Relaxed surfaces of La2Hf2O7 (P21)

Miller indices refer to the conventional cell with roughly a = 8.2 Å, b = 5.8 Å, c = 13.5 Å, beta = 98.6°. A slab's termination, or an adsorbate's site, needn't be the most stable one. Unless it was free, the lattice is the bulk crystal's, which may come from another functional.

A (001) slab (8 Hf, 8 La and 28 O atoms), relaxed in r2SCAN:
44
Lattice="5.7264 0 0 0 8.038 0 0 0 27.6383" pbc="T T F"
O 5.451 4.213 8.006
O 5.45 7.844 8.006
La 0.876 2.009 8.145
O 2.387 0.279 8.453
O 2.388 3.741 8.452
La 1.116 6.028 8.826
Hf 4.075 0.031 9.393
Hf 4.075 3.988 9.392
O 4.705 2.009 9.698
O 3.62 6.028 9.692
O 0.156 4.577 10.768
O 0.156 7.479 10.768
O 3.194 0.205 11.377
O 3.194 3.813 11.376
La 4.296 6.028 12.152
Hf 1.367 4.031 12.263
Hf 1.367 8.025 12.263
O 0.944 2.009 12.356
La 4.231 2.009 12.512
O 1.876 6.029 12.671
O 5.477 4.367 13.574
O 5.477 7.69 13.574
O 2.614 0.348 14.064
O 2.614 3.671 14.064
O 4.739 2.009 14.967
La 1.368 6.029 15.126
O 3.807 6.029 15.282
Hf 4.231 0.013 15.376
Hf 4.231 4.007 15.376
La 1.433 2.01 15.486
O 0.331 4.225 16.262
O 0.331 7.833 16.262
O 3.019 0.559 16.87
O 3.019 3.461 16.87
O 0.756 2.01 17.946
O 1.842 6.029 17.94
Hf 1.211 4.05 18.246
Hf 1.211 8.007 18.245
La 3.979 2.01 18.812
O 5.251 4.297 19.186
O 5.25 7.759 19.185
La 3.739 6.029 19.493
O 2.587 0.194 19.632
O 2.587 3.825 19.632
